Relaxed point defects in La4Ga2O9 (P21/c)

Each is one defect in a periodic cell, named by the atoms that it adds and removes. Nearby atoms may have rearranged, and its site needn't be the most stable one. Unless it was free, the lattice is the bulk crystal's, which may come from another functional.

Nb in place of one Ga atom (Ga15La32NbO72, charge +2), relaxed in r2SCAN:
120
Lattice="-4.1064 0 -10.9514 7.985 -11.2124 0.0027 -7.985 -11.2124 -0.0027" pbc="T T T"
O -8.788 -14.206 -10.721
O -0.814 -14.183 -10.696
O -5.362 -14.252 -10.525
O -5.343 -3.014 -10.514
La -3.04 -1.39 -10.152
La -3.064 -12.612 -10.135
La -7.118 -12.59 -10.016
La 0.866 -12.617 -9.998
O -5.03 -11.312 -9.86
O 2.92 -11.313 -9.897
O -5.101 -19.585 -9.755
O -9.104 -11.189 -9.813
Ga -3.342 -18.924 -9.685
O -1.127 -11.193 -9.716
O -5.074 -8.395 -9.653
Ga -3.338 -7.701 -9.636
Ga -6.831 -7.756 -9.531
Ga 1.159 -7.716 -9.509
O -3.159 -17.218 -9.001
O -6.993 -6.003 -9.016
O -3.174 -5.988 -8.995
O -6.997 -17.219 -8.866
La -1.043 -15.844 -8.872
La -1.069 -4.618 -8.868
La -5.101 -15.68 -8.599
La -5.109 -4.484 -8.605
O -2.868 -14.336 -8.396
O -2.869 -3.131 -8.396
O -2.827 -19.968 -8.243
O -7.359 -14.35 -8.207
O 0.634 -14.36 -8.197
O -2.726 -8.748 -8.236
O 0.725 -8.766 -8.034
O -7.286 -8.737 -8.017
La 2.948 -10.131 -7.931
La -5.04 -10.115 -7.799
La -9.101 -10.248 -7.591
O 4.819 -11.605 -7.463
La -1.093 -10.264 -7.495
O -6.983 -11.605 -7.419
O -3.146 -11.595 -7.359
O 1.019 -11.614 -7.446
Ga -3.312 -13.355 -6.877
Ga -3.317 -2.128 -6.893
Ga -6.818 -13.32 -6.767
Ga 1.184 -13.318 -6.763
O -5.065 -13.987 -6.746
O 2.927 -13.994 -6.738
O -5.081 -16.906 -6.567
O -1.031 -16.783 -6.637
O -5.082 -5.701 -6.573
O -1.07 -5.526 -6.629
La -2.978 -18.135 -6.481
La -3.046 -6.965 -6.406
La 0.831 -6.88 -6.379
La -7.058 -6.962 -6.298
O 3.122 -8.556 -5.966
O -4.759 -8.649 -5.892
O -1.501 -19.86 -5.694
O -1.22 -8.486 -5.708
O -2.757 -13.844 -5.212
O -2.735 -2.566 -5.22
O -7.28 -13.791 -5.056
O 0.685 -13.775 -5.062
La -5.011 -15.449 -4.673
La 2.969 -15.421 -4.665
La -1.073 -15.425 -4.561
La -1.098 -4.19 -4.56
O 0.983 -16.706 -4.377
O -3.066 -16.863 -4.325
Nb 2.727 -9.185 -4.26
O -7.05 -8.447 -4.275
O -3.071 -5.608 -4.325
O 0.944 -5.56 -4.348
Ga -5.295 -9.098 -4.199
Ga -0.818 -20.267 -4.06
O 2.794 -11.03 -4.143
Ga -0.869 -9.027 -4.021
O 1.003 -8.503 -3.984
O -0.976 -10.788 -3.58
O -8.952 -10.79 -3.464
O -5.108 -10.807 -3.536
La -3.023 -12.166 -3.378
La 5.009 -12.201 -3.333
La 0.852 -12.394 -3.116
La -7.032 -12.319 -3.148
O -4.811 -13.688 -2.929
O 3.142 -13.639 -2.905
O 3.688 -8.463 -2.861
O -4.771 -8.048 -2.764
O -1.297 -13.65 -2.726
O -1.325 -2.445 -2.715
O -1.182 -19.245 -2.54
O -1.242 -8.02 -2.535
La 1.01 -17.934 -2.357
La 0.855 -6.551 -2.225
La -2.959 -17.723 -2.098
La -3.108 -6.547 -2.091
O 2.895 -5.243 -1.959
O -0.958 -16.401 -1.943
O 2.88 -16.396 -1.933
O -1.005 -5.177 -1.893
Ga -5.244 -14.69 -1.43
Ga 2.72 -14.651 -1.408
Ga -0.79 -14.695 -1.279
Ga -0.789 -3.454 -1.269
O 0.981 -2.868 -1.296
O 0.962 -14.039 -1.246
O -2.956 -11.222 -1.156
O 4.923 -11.184 -1.134
O -7.017 -11.126 -1.116
O 1.043 -11.06 -1.145
La -1.015 -21.066 -0.868
La -4.961 -9.821 -0.933
La -1.039 -9.823 -0.789
La 3.02 -9.771 -0.617
O 1.26 -19.383 -0.432
O 1.232 -8.097 -0.425
O -3.274 -8.225 -0.254
O 4.591 -8.038 -0.213

Nb in place of one Ga atom (Ga15La32NbO72), loosely relaxed in r2SCAN:
120
Lattice="-4.1064 0 -10.9514 7.985 -11.2124 0.0027 -7.985 -11.2124 -0.0027" pbc="T T T"
O -8.805 -14.234 -10.722
O -0.821 -14.207 -10.684
O -5.356 -14.25 -10.527
O -5.342 -3.037 -10.514
La -3.137 -12.646 -10.104
La -3.067 -1.383 -10.139
La -7.149 -12.609 -10.016
La 0.867 -12.629 -9.968
O -5.112 -11.322 -9.825
O 2.921 -11.321 -9.836
O -9.116 -11.187 -9.813
O -5.126 -19.582 -9.743
O -1.164 -11.248 -9.737
O -5.063 -8.383 -9.687
Ga -3.319 -7.714 -9.66
Ga -3.367 -18.93 -9.635
Ga -6.818 -7.745 -9.561
Ga 1.103 -7.745 -9.602
O -7.005 -5.99 -9.084
O -7.022 -17.244 -8.954
O -3.186 -17.219 -8.979
O -3.179 -6.002 -9.002
La -1.08 -4.648 -8.852
La -1.067 -15.877 -8.835
La -5.127 -15.714 -8.59
La -5.124 -4.506 -8.587
O -2.891 -14.367 -8.367
O -2.881 -3.133 -8.382
O -2.871 -19.975 -8.186
O -7.382 -14.357 -8.195
O 0.616 -14.384 -8.157
O -2.776 -8.757 -8.226
O 0.633 -8.78 -8.131
O -7.268 -8.742 -8.068
La -5.063 -10.097 -7.809
La 2.917 -10.104 -7.839
La -9.099 -10.232 -7.588
La -1.118 -10.266 -7.52
O -7.015 -11.599 -7.411
O -3.18 -11.601 -7.397
O 0.979 -11.625 -7.427
O 4.828 -11.6 -7.442
Ga -3.332 -13.35 -6.874
Ga -3.323 -2.122 -6.879
Ga -6.841 -13.314 -6.766
O -5.086 -13.96 -6.743
O 2.917 -13.986 -6.735
Ga 1.169 -13.322 -6.741
O -5.105 -16.849 -6.569
O -1.053 -16.788 -6.619
O -5.087 -5.71 -6.566
O -1.098 -5.541 -6.629
La -3.024 -18.201 -6.365
La -3.045 -6.983 -6.396
La 0.865 -6.956 -6.337
La -7.122 -7.032 -6.238
O 2.913 -8.396 -6.075
O -4.83 -8.648 -5.879
O -1.194 -19.733 -5.83
O -1.252 -8.541 -5.707
O -2.74 -13.781 -5.213
O -2.756 -2.555 -5.202
O -7.302 -13.764 -5.051
O 0.708 -13.738 -5.021
La -5.045 -15.421 -4.675
La 2.958 -15.433 -4.652
La -1.07 -15.393 -4.557
La -1.104 -4.187 -4.561
O -3.066 -16.766 -4.367
O 0.969 -16.7 -4.356
O 0.926 -5.512 -4.382
O -3.074 -5.615 -4.327
Ga -5.351 -9.087 -4.174
Nb 2.973 -9.093 -4.247
O -7.096 -8.434 -4.169
O 1.076 -8.462 -4.076
Ga -0.992 -20.2 -4.049
O -3.197 -19.802 -3.97
Ga -0.727 -9.048 -4.039
O -0.988 -21.968 -3.488
O -5.128 -10.8 -3.521
O -0.954 -10.79 -3.528
La -3.023 -12.153 -3.37
La 4.98 -12.118 -3.316
La -7.071 -12.292 -3.142
La 0.898 -12.327 -3.064
O 2.84 -10.648 -3.131
O -4.822 -13.669 -2.921
O 3.137 -13.627 -2.909
O -4.76 -8.048 -2.753
O -1.301 -13.624 -2.711
O -1.345 -2.415 -2.699
O -1.214 -8.046 -2.556
O -1.069 -19.231 -2.424
La -2.998 -17.859 -2.281
La 1.004 -17.938 -2.324
La 0.903 -6.645 -2.325
La -3.074 -6.561 -2.105
O -1.036 -16.405 -1.984
O 2.92 -16.386 -1.959
O 2.901 -5.249 -2.002
O -0.984 -5.176 -1.943
Ga -5.256 -14.71 -1.441
Ga 2.728 -14.652 -1.407
Ga -0.815 -14.714 -1.293
O 0.955 -14.082 -1.255
Ga -0.789 -3.465 -1.283
O 0.975 -2.855 -1.295
O -2.991 -11.233 -1.147
O 4.98 -11.244 -1.063
O -7.037 -11.121 -1.1
O 0.909 -11.144 -1.013
La -4.986 -9.819 -0.933
La -1.04 -21.064 -0.822
La -1.079 -9.833 -0.793
La 2.962 -9.896 -0.69
O 1.316 -19.358 -0.362
O 1.28 -8.127 -0.431
O -3.251 -8.253 -0.279
O 4.603 -8.154 -0.338

Nb in place of one Ga atom (Ga15La32NbO72, charge -2), loosely relaxed in r2SCAN:
120
Lattice="-4.1064 0 -10.9514 7.985 -11.2124 0.0027 -7.985 -11.2124 -0.0027" pbc="T T T"
O -8.797 -14.21 -10.712
O -0.797 -14.216 -10.722
O -5.357 -14.262 -10.523
O -5.331 -3.05 -10.528
La -3.084 -12.607 -10.122
La -3.049 -1.368 -10.148
La -7.13 -12.596 -10.011
La 0.88 -12.609 -10.039
O 2.925 -11.32 -9.904
O -5.082 -11.32 -9.827
O -9.083 -11.185 -9.791
O -1.132 -11.222 -9.763
O -5.075 -19.58 -9.74
Ga -3.325 -18.924 -9.683
O -5.075 -8.393 -9.601
Ga -3.333 -7.723 -9.639
Ga 1.157 -7.748 -9.568
Ga -6.826 -7.75 -9.524
O -6.998 -5.962 -9.198
O -6.989 -17.22 -9.006
O -3.162 -17.207 -9.032
O -3.156 -6.006 -9.014
La -1.038 -15.866 -8.871
La -1.057 -4.656 -8.845
La -5.112 -15.718 -8.601
La -5.113 -4.523 -8.602
O -2.869 -14.368 -8.386
O -2.876 -3.167 -8.406
O -2.788 -19.963 -8.247
O -7.372 -14.355 -8.19
O 0.634 -14.37 -8.197
O -2.732 -8.754 -8.231
O 0.711 -8.762 -8.074
O -7.289 -8.729 -8.025
La 2.956 -10.107 -7.93
La -5.041 -10.112 -7.794
La -1.084 -10.262 -7.558
O 1.034 -11.614 -7.462
O 4.825 -11.64 -7.533
La -9.101 -10.23 -7.522
O -6.992 -11.598 -7.395
O -3.145 -11.611 -7.446
Ga -3.31 -13.35 -6.897
Ga -3.31 -2.147 -6.91
O -5.065 -13.967 -6.761
Ga -6.821 -13.317 -6.763
Ga 1.186 -13.317 -6.778
O 2.926 -14.004 -6.741
O -5.082 -16.894 -6.576
O -1.039 -16.768 -6.646
O -5.079 -5.749 -6.582
O -1.047 -5.584 -6.632
La -2.975 -18.164 -6.402
La -3.018 -7.01 -6.388
La 0.912 -7.011 -6.272
O 3.088 -8.561 -6.054
La -7.151 -7.091 -6.137
O -4.688 -8.733 -5.892
O -1.235 -19.744 -5.764
O -1.279 -8.587 -5.723
O -2.715 -2.583 -5.251
O -2.722 -13.745 -5.229
O -7.278 -13.764 -5.052
O 0.677 -13.693 -5.069
La 2.978 -15.465 -4.665
La -5.032 -15.407 -4.661
La -1.067 -15.378 -4.552
La -1.074 -4.202 -4.535
O -3.064 -16.716 -4.376
O 0.961 -16.628 -4.366
O 0.972 -5.499 -4.385
O -3.049 -5.628 -4.322
Ga -5.248 -9.074 -4.172
Nb 3.203 -9.049 -4.2
O 1.076 -8.438 -4.22
O -6.896 -8.28 -4.185
Ga -1.983 -20.361 -4.089
Ga -0.675 -9.051 -4.055
O -5.106 -10.809 -3.539
O -0.934 -10.79 -3.523
O -0.988 -21.969 -3.395
La -3.004 -12.133 -3.371
La 4.95 -12.111 -3.36
O 2.833 -10.805 -3.286
La -7.115 -12.215 -3.165
La 0.932 -12.322 -3.089
O 3.124 -13.709 -2.944
O -4.793 -13.648 -2.931
O -1.308 -13.639 -2.708
O -4.578 -8.126 -2.725
O -1.329 -2.453 -2.731
O -1.221 -19.271 -2.551
O -1.172 -8.057 -2.555
O 3.097 -8.026 -2.559
La 0.94 -18 -2.411
La 0.998 -6.722 -2.348
La -3.021 -17.815 -2.216
La -3.033 -6.564 -2.073
O -0.98 -16.403 -1.969
O 2.888 -5.179 -1.99
O 2.905 -16.45 -1.945
O -0.933 -5.189 -1.94
Ga -5.259 -14.651 -1.44
Ga 2.716 -14.706 -1.427
Ga -0.789 -14.71 -1.289
Ga -0.759 -3.469 -1.299
O 0.982 -2.791 -1.295
O 0.97 -14.064 -1.238
O -2.972 -11.242 -1.137
O 4.971 -11.239 -1.107
O -6.992 -11.104 -1.1
O 0.919 -11.132 -1.037
La -1.032 -21.047 -0.939
La -4.956 -9.819 -0.938
La -1.052 -9.812 -0.786
La 2.977 -9.842 -0.834
O 1.3 -19.365 -0.425
O 1.175 -8.19 -0.403
O 4.654 -8.198 -0.261
O -3.22 -8.277 -0.246

Nb in place of one Ga atom (Ga15La32NbO72, charge -4), loosely relaxed in r2SCAN:
120
Lattice="-4.1064 0 -10.9514 7.985 -11.2124 0.0027 -7.985 -11.2124 -0.0027" pbc="T T T"
O -0.514 -14.431 -10.747
O -5.333 -14.193 -10.526
O -8.969 -14.089 -10.514
O -5.203 -3.024 -10.506
La -3.198 -12.71 -10.252
La -3.067 -1.409 -10.185
La 0.874 -12.63 -10.037
La -7.089 -12.528 -10.026
O -5.084 -11.253 -9.859
O -1.11 -11.282 -9.826
O 2.913 -11.312 -9.828
O -9.123 -11.142 -9.793
O -4.899 -8.193 -9.77
Ga -2.937 -7.467 -9.758
O -5.102 -19.575 -9.656
Ga -3.354 -18.918 -9.663
Ga 1.088 -7.769 -9.558
Ga -6.675 -7.692 -9.561
O -3.16 -17.202 -9.035
O -6.967 -5.978 -8.962
O -7.012 -17.264 -8.928
La -1.029 -15.867 -8.83
La -1.125 -4.706 -8.764
La -5.149 -15.707 -8.673
O -3.245 -5.878 -8.461
La -5.091 -4.477 -8.518
O -2.835 -14.354 -8.392
O -2.865 -3.05 -8.376
O -2.773 -19.95 -8.245
O -7.361 -14.391 -8.205
O 0.623 -14.327 -8.159
O -2.794 -8.75 -8.236
O 0.71 -8.798 -8.055
O -7.185 -8.734 -8.085
La -4.944 -9.98 -7.909
La 2.94 -10.102 -7.812
La -1.142 -10.266 -7.632
La -9.055 -10.227 -7.608
O -6.99 -11.608 -7.439
O -3.177 -11.588 -7.357
O 1.015 -11.594 -7.361
O 4.853 -11.538 -7.309
Ga -3.306 -13.354 -6.892
Ga -3.293 -2.095 -6.86
O -5.059 -13.999 -6.817
Ga -6.809 -13.325 -6.801
O 2.944 -13.946 -6.692
Ga 1.18 -13.307 -6.724
O -5.088 -16.943 -6.628
O -1.04 -16.826 -6.638
O -1.02 -5.592 -6.573
O -5.184 -5.691 -6.473
La -3.032 -18.193 -6.42
La -3.065 -7.003 -6.384
La -7.102 -6.998 -6.269
La 0.88 -7.013 -6.316
O -4.852 -8.652 -5.881
O 3.203 -8.674 -5.891
O -1.355 -8.648 -5.77
O -1.327 -19.8 -5.741
O -2.738 -13.832 -5.231
O -2.667 -2.586 -5.228
O -7.274 -13.791 -5.089
O 0.725 -13.833 -5.04
La -5.039 -15.488 -4.736
La 2.943 -15.453 -4.617
La -1.082 -15.428 -4.471
La -1.061 -4.228 -4.518
O -3.064 -16.87 -4.401
O 0.941 -16.734 -4.356
O 0.951 -5.543 -4.442
O 0.954 -8.468 -4.268
O -3.065 -5.585 -4.318
Ga -5.288 -9.089 -4.157
Ga 2.697 -9.134 -4.183
O -7.032 -8.412 -4.157
Ga -0.787 -20.275 -4.06
Ga -0.797 -9.098 -4.094
O -8.932 -10.825 -3.602
O -5.108 -10.792 -3.489
O -0.959 -10.82 -3.498
O 2.895 -10.837 -3.514
La 5.003 -12.173 -3.378
La -2.965 -12.227 -3.263
O -4.891 -13.652 -3.096
La -7.033 -12.336 -3.136
La 0.894 -12.468 -3.025
O 3.266 -13.706 -2.939
O 3.267 -8.082 -2.783
O -1.216 -13.683 -2.743
O -4.709 -8.046 -2.749
O -1.325 -8.018 -2.684
O -1.258 -2.437 -2.7
O -1.258 -19.314 -2.552
La 0.906 -17.831 -2.308
O -5.101 -16.387 -2.297
La 1.004 -6.755 -2.344
La -3.075 -17.746 -2.12
O -1.01 -16.411 -2.07
La -3.052 -6.529 -2.098
O 2.87 -16.419 -2.032
O -0.925 -5.177 -1.949
Nb -4.779 -14.655 -1.38
Ga 2.788 -14.682 -1.412
Ga -1.977 -14.799 -1.29
Ga -0.655 -3.479 -1.282
O 1.098 -2.815 -1.321
O 1.123 -13.996 -1.203
O 5.035 -11.277 -1.158
O -3.036 -11.156 -1.122
O 0.934 -11.222 -1.087
O -7.037 -11.087 -1.111
La 2.935 -9.86 -0.966
O 1.013 -8.556 -0.967
La -4.966 -9.772 -0.935
La -1.078 -21.031 -0.794
La -0.958 -9.748 -0.845
O 1.211 -19.347 -0.427
O 4.743 -8.303 -0.287
O -3.293 -8.136 -0.229

Nb in place of one Ga atom (Ga15La32NbO72, charge -3, atomic moments summing to 0.8 μB), loosely relaxed in r2SCAN:
120
Lattice="-4.1064 0 -10.9514 7.985 -11.2124 0.0027 -7.985 -11.2124 -0.0027" pbc="T T T"
O -8.832 -14.208 -10.689
O -0.839 -14.208 -10.678
O -5.394 -14.3 -10.527
O -5.271 -3.04 -10.537
La -3.04 -1.409 -10.173
La -3.044 -12.618 -10.12
La 0.92 -12.615 -10.06
La -7.114 -12.608 -10.016
O 3.03 -11.301 -10
O -5.097 -19.548 -9.786
O -5.068 -11.342 -9.839
O -9.088 -11.211 -9.795
O -1.153 -11.203 -9.797
Ga -3.33 -18.925 -9.709
O -5.051 -8.41 -9.624
Ga -3.31 -7.725 -9.627
Ga 1.139 -7.711 -9.554
Ga -6.8 -7.761 -9.542
O -6.984 -5.98 -9.207
O -7.017 -17.18 -9.005
O -3.168 -17.22 -9.033
O -3.14 -6.017 -8.974
La -1.003 -15.849 -8.871
La -1.107 -4.627 -8.804
La -5.111 -15.709 -8.602
La -5.189 -4.437 -8.512
O -2.873 -14.386 -8.382
O -2.768 -19.959 -8.283
O 0.701 -14.385 -8.316
O -2.971 -3.129 -8.345
O -7.38 -14.351 -8.191
O -2.728 -8.789 -8.229
O -7.282 -8.774 -8.068
La 2.946 -10.113 -8.003
O 0.709 -8.696 -8.044
O 1.102 -11.537 -7.904
La -5.005 -10.129 -7.815
La -9.101 -10.256 -7.559
La -1.031 -10.315 -7.572
O -6.978 -11.607 -7.408
O -3.137 -11.631 -7.399
O 4.795 -11.6 -7.428
Ga -3.263 -13.382 -6.87
Ga -3.5 -2.114 -6.854
O -5.054 -13.977 -6.775
Ga -6.803 -13.323 -6.768
Ga 0.758 -13.158 -6.76
O -1.025 -16.802 -6.657
O -5.071 -16.909 -6.582
O 2.712 -13.868 -6.629
O -5.081 -5.734 -6.561
O -1.041 -5.571 -6.621
La -2.952 -18.154 -6.471
La -3.039 -6.995 -6.386
La 0.899 -6.99 -6.28
O 3.119 -8.584 -6.057
La -7.116 -7.178 -6.132
O -4.732 -8.711 -5.908
O -1.254 -19.768 -5.784
O -1.272 -8.591 -5.72
O -2.828 -13.89 -5.176
O -2.785 -2.613 -5.24
O -7.289 -13.768 -5.066
La -4.968 -15.429 -4.669
La -0.982 -15.409 -4.552
La 2.895 -15.426 -4.625
La -1.099 -4.21 -4.539
O 0.932 -16.879 -4.394
O 0.979 -5.503 -4.373
O -3.078 -16.858 -4.34
O 0.97 -14.24 -4.319
O -2.987 -5.691 -4.299
Ga -5.248 -9.114 -4.182
Nb 3.133 -9.071 -4.21
O -6.946 -8.451 -4.161
O 1.082 -8.451 -4.22
Ga -1.916 -20.376 -4.086
Ga -0.691 -9.054 -4.052
O -5.057 -10.848 -3.574
O -0.99 -21.984 -3.453
O -0.948 -10.771 -3.457
La -2.983 -12.168 -3.389
La 4.987 -12.166 -3.361
O 2.856 -10.807 -3.389
La -7.073 -12.239 -3.201
La 0.931 -12.374 -3.112
O -4.793 -13.665 -2.93
O 3.287 -13.671 -2.789
O -1.367 -13.657 -2.667
O -4.588 -8.141 -2.742
O -1.299 -2.457 -2.734
O -1.28 -19.267 -2.581
O 3.144 -8.005 -2.611
O -1.145 -8.046 -2.55
La 0.955 -18.065 -2.435
La 1 -6.712 -2.339
La -3.002 -17.742 -2.11
La -3.035 -6.564 -2.087
O 2.878 -16.459 -1.931
O -0.947 -16.43 -1.938
O -0.923 -5.197 -1.941
O 2.906 -5.186 -1.948
Ga -5.248 -14.651 -1.434
Ga 2.71 -14.716 -1.39
Ga -0.769 -14.723 -1.285
Ga -0.739 -3.484 -1.303
O 0.995 -2.802 -1.328
O 0.968 -14.059 -1.186
O -6.952 -11.127 -1.16
O -2.97 -11.262 -1.136
O 5 -11.175 -1.141
La -0.983 -21.065 -0.963
O 0.961 -11.124 -1.04
La -4.93 -9.843 -0.944
La -1.027 -9.84 -0.806
La 2.994 -9.837 -0.818
O 1.288 -19.423 -0.436
O 1.208 -8.169 -0.403
O -3.206 -8.292 -0.263
O 4.593 -8.132 -0.238

Nb in place of one Ga atom (Ga15La32NbO72, charge -1, atomic moments summing to 0.8 μB), loosely relaxed in r2SCAN:
120
Lattice="-4.1064 0 -10.9514 7.985 -11.2124 0.0027 -7.985 -11.2124 -0.0027" pbc="T T T"
O -8.805 -14.194 -10.71
O -0.792 -14.21 -10.724
O -5.36 -14.253 -10.523
O -5.324 -3.045 -10.524
La -3.048 -1.374 -10.161
La -3.076 -12.604 -10.123
La -7.13 -12.589 -10.009
La 0.884 -12.612 -10.033
O 2.931 -11.315 -9.91
O -5.083 -19.579 -9.755
O -5.069 -11.32 -9.832
O -9.097 -11.184 -9.795
O -1.123 -11.209 -9.766
Ga -3.329 -18.929 -9.692
O -5.066 -8.394 -9.611
Ga -3.325 -7.721 -9.637
Ga 1.153 -7.746 -9.554
Ga -6.816 -7.749 -9.528
O -6.996 -5.964 -9.189
O -6.995 -17.217 -9.002
O -3.157 -17.223 -9.009
O -3.156 -6.004 -9.005
La -1.033 -15.859 -8.878
La -1.063 -4.644 -8.845
La -5.115 -15.708 -8.603
La -5.115 -4.522 -8.597
O -2.871 -14.368 -8.394
O -2.875 -3.144 -8.403
O -2.798 -19.971 -8.254
O -7.366 -14.356 -8.195
O 0.639 -14.367 -8.202
O -2.727 -8.757 -8.23
O 0.721 -8.763 -8.061
O -7.283 -8.729 -8.028
La 2.953 -10.109 -7.938
La -5.033 -10.113 -7.795
O 1.037 -11.616 -7.459
O 4.818 -11.612 -7.456
La -1.082 -10.264 -7.548
La -9.09 -10.232 -7.544
O -6.988 -11.603 -7.404
O -3.136 -11.617 -7.428
Ga -3.31 -13.361 -6.894
Ga -3.314 -2.143 -6.899
O -5.066 -13.977 -6.758
Ga -6.82 -13.32 -6.763
Ga 1.183 -13.321 -6.774
O 2.925 -14.004 -6.729
O -5.079 -16.9 -6.581
O -1.047 -16.77 -6.648
O -5.081 -5.748 -6.578
O -1.042 -5.575 -6.63
La -2.973 -18.153 -6.46
La -3.024 -7.007 -6.389
La 0.895 -6.989 -6.287
La -7.143 -7.093 -6.141
O 3.108 -8.568 -6.034
O -4.693 -8.728 -5.893
O -1.252 -19.736 -5.768
O -1.262 -8.569 -5.725
O -2.741 -13.791 -5.225
O -2.715 -2.589 -5.24
O -7.28 -13.767 -5.051
O 0.663 -13.711 -5.069
La 2.974 -15.476 -4.664
La -5.016 -15.423 -4.663
La -1.079 -15.405 -4.556
La -1.068 -4.209 -4.536
O 0.952 -16.638 -4.365
O 0.982 -5.509 -4.379
O -3.074 -16.81 -4.342
O -3.045 -5.628 -4.321
Ga -5.255 -9.075 -4.175
Nb 3.115 -9.061 -4.187
O 1.08 -8.446 -4.211
O -6.915 -8.299 -4.185
Ga -1.925 -20.35 -4.075
Ga -0.691 -9.047 -4.056
O -5.104 -10.809 -3.539
O -0.934 -10.792 -3.542
O -1.017 -21.97 -3.446
La 4.974 -12.16 -3.353
La -3.007 -12.139 -3.38
O 2.836 -10.802 -3.371
La -7.098 -12.219 -3.179
La 0.905 -12.344 -3.094
O -4.799 -13.65 -2.94
O 3.125 -13.693 -2.94
O -1.304 -13.646 -2.715
O -4.594 -8.118 -2.727
O -1.336 -2.454 -2.72
O -1.267 -19.253 -2.57
O -1.163 -8.054 -2.555
O 3.136 -8.003 -2.591
La 0.954 -18.004 -2.418
La 0.991 -6.705 -2.331
La -3.011 -17.741 -2.105
La -3.036 -6.566 -2.075
O 2.904 -16.441 -1.958
O 2.89 -5.172 -1.961
O -0.976 -16.403 -1.943
O -0.927 -5.189 -1.938
Ga 2.719 -14.701 -1.429
Ga -5.262 -14.635 -1.438
Ga -0.785 -14.702 -1.283
Ga -0.756 -3.472 -1.292
O 0.979 -2.781 -1.306
O 0.972 -14.061 -1.239
O -2.966 -11.245 -1.146
O 4.969 -11.233 -1.121
O -7.006 -11.098 -1.119
O 0.94 -11.126 -1.056
La -1.032 -21.046 -0.932
La -4.949 -9.82 -0.944
La -1.048 -9.814 -0.785
La 2.983 -9.841 -0.808
O 1.286 -19.373 -0.435
O 1.199 -8.181 -0.403
O 4.639 -8.182 -0.251
O -3.217 -8.278 -0.249

Nb in place of one Ga atom (Ga15La32NbO72, charge +1, atomic moments summing to 0.7 μB), relaxed in r2SCAN:
120
Lattice="-4.1064 0 -10.9514 7.985 -11.2124 0.0027 -7.985 -11.2124 -0.0027" pbc="T T T"
O -8.773 -14.194 -10.708
O -0.809 -14.205 -10.699
O -5.345 -14.245 -10.532
O -5.342 -3.04 -10.524
La -3.04 -1.387 -10.156
La -3.07 -12.616 -10.141
La -7.11 -12.586 -10.019
La 0.865 -12.626 -10.008
O -5.036 -11.313 -9.852
O 2.92 -11.332 -9.906
O -9.099 -11.185 -9.818
O -5.092 -19.596 -9.732
Ga -3.338 -18.93 -9.678
O -1.133 -11.21 -9.74
O -5.098 -8.396 -9.637
Ga -3.357 -7.715 -9.621
Ga -6.847 -7.756 -9.529
Ga 1.155 -7.734 -9.536
O -3.167 -17.222 -9.005
O -7.006 -6.004 -9.015
O -3.175 -6.002 -8.982
O -6.999 -17.218 -8.947
La -1.054 -15.859 -8.857
La -1.069 -4.625 -8.866
La -5.107 -15.693 -8.607
La -5.115 -4.495 -8.605
O -2.87 -14.345 -8.397
O -2.873 -3.137 -8.405
O -2.81 -19.972 -8.243
O -7.356 -14.361 -8.205
O 0.632 -14.372 -8.192
O -2.772 -8.765 -8.216
O 0.686 -8.758 -8.062
O -7.3 -8.741 -8.021
La 2.936 -10.134 -7.928
La -5.042 -10.113 -7.8
La -9.102 -10.256 -7.593
O 4.817 -11.612 -7.457
La -1.102 -10.262 -7.519
O -6.988 -11.61 -7.434
O -3.151 -11.6 -7.367
O 1.017 -11.623 -7.439
Ga -3.31 -13.358 -6.884
Ga -3.312 -2.14 -6.897
O -5.063 -13.985 -6.754
Ga -6.816 -13.321 -6.773
Ga 1.182 -13.329 -6.764
O 2.929 -13.997 -6.738
O -5.084 -16.908 -6.578
O -1.055 -16.798 -6.628
O -5.099 -5.707 -6.574
O -1.066 -5.543 -6.638
La -3.016 -18.182 -6.445
La -3.05 -6.977 -6.407
La 0.849 -6.905 -6.365
La -7.084 -6.985 -6.285
O 3.041 -8.613 -6.044
O -4.813 -8.635 -5.899
O -1.41 -19.832 -5.728
O -1.323 -8.54 -5.727
O -2.742 -13.83 -5.219
O -2.722 -2.585 -5.232
O -7.275 -13.762 -5.059
O 0.702 -13.771 -5.054
La -5.006 -15.429 -4.678
La 2.976 -15.441 -4.668
La -1.075 -15.427 -4.553
La -1.073 -4.204 -4.554
O 0.975 -16.711 -4.369
O 0.976 -5.473 -4.365
O -3.071 -16.856 -4.332
O -3.064 -5.618 -4.325
Ga -5.29 -9.089 -4.192
Nb 2.74 -9.088 -4.222
O -7.046 -8.436 -4.216
O 0.953 -8.283 -4.204
Ga -0.815 -20.277 -4.067
Ga -0.809 -9.015 -4.055
O 3.004 -10.891 -3.732
O -0.909 -10.781 -3.591
O -8.933 -10.805 -3.497
O -5.091 -10.801 -3.543
La -2.985 -12.146 -3.384
La 5.049 -12.229 -3.328
La 0.916 -12.359 -3.122
La -7.018 -12.317 -3.14
O -4.789 -13.662 -2.926
O 3.165 -13.677 -2.917
O -4.747 -8.047 -2.761
O -1.279 -13.636 -2.732
O -1.272 -2.474 -2.717
O -1.245 -19.271 -2.561
O 3.112 -8.11 -2.612
O -1.216 -8.052 -2.539
La 1.002 -17.928 -2.345
La 0.958 -6.634 -2.277
La -3.023 -17.756 -2.119
La -3.065 -6.557 -2.099
O -0.974 -16.403 -1.948
O 2.888 -16.422 -1.93
O -0.958 -5.208 -1.903
O 2.917 -5.204 -1.938
Ga -5.223 -14.662 -1.424
Ga 2.73 -14.674 -1.412
Ga -0.781 -14.693 -1.292
O 0.977 -14.047 -1.266
Ga -0.747 -3.495 -1.271
O 1.004 -2.843 -1.273
O -2.952 -11.219 -1.164
O 4.963 -11.211 -1.123
O -7.012 -11.112 -1.114
O 1.007 -11.092 -1.121
La -1.03 -21.06 -0.854
La -4.959 -9.819 -0.943
La -1.026 -9.812 -0.787
La 3.009 -9.8 -0.711
O 1.253 -19.378 -0.432
O 1.197 -8.15 -0.39
O -3.281 -8.22 -0.256
O 4.659 -8.137 -0.251
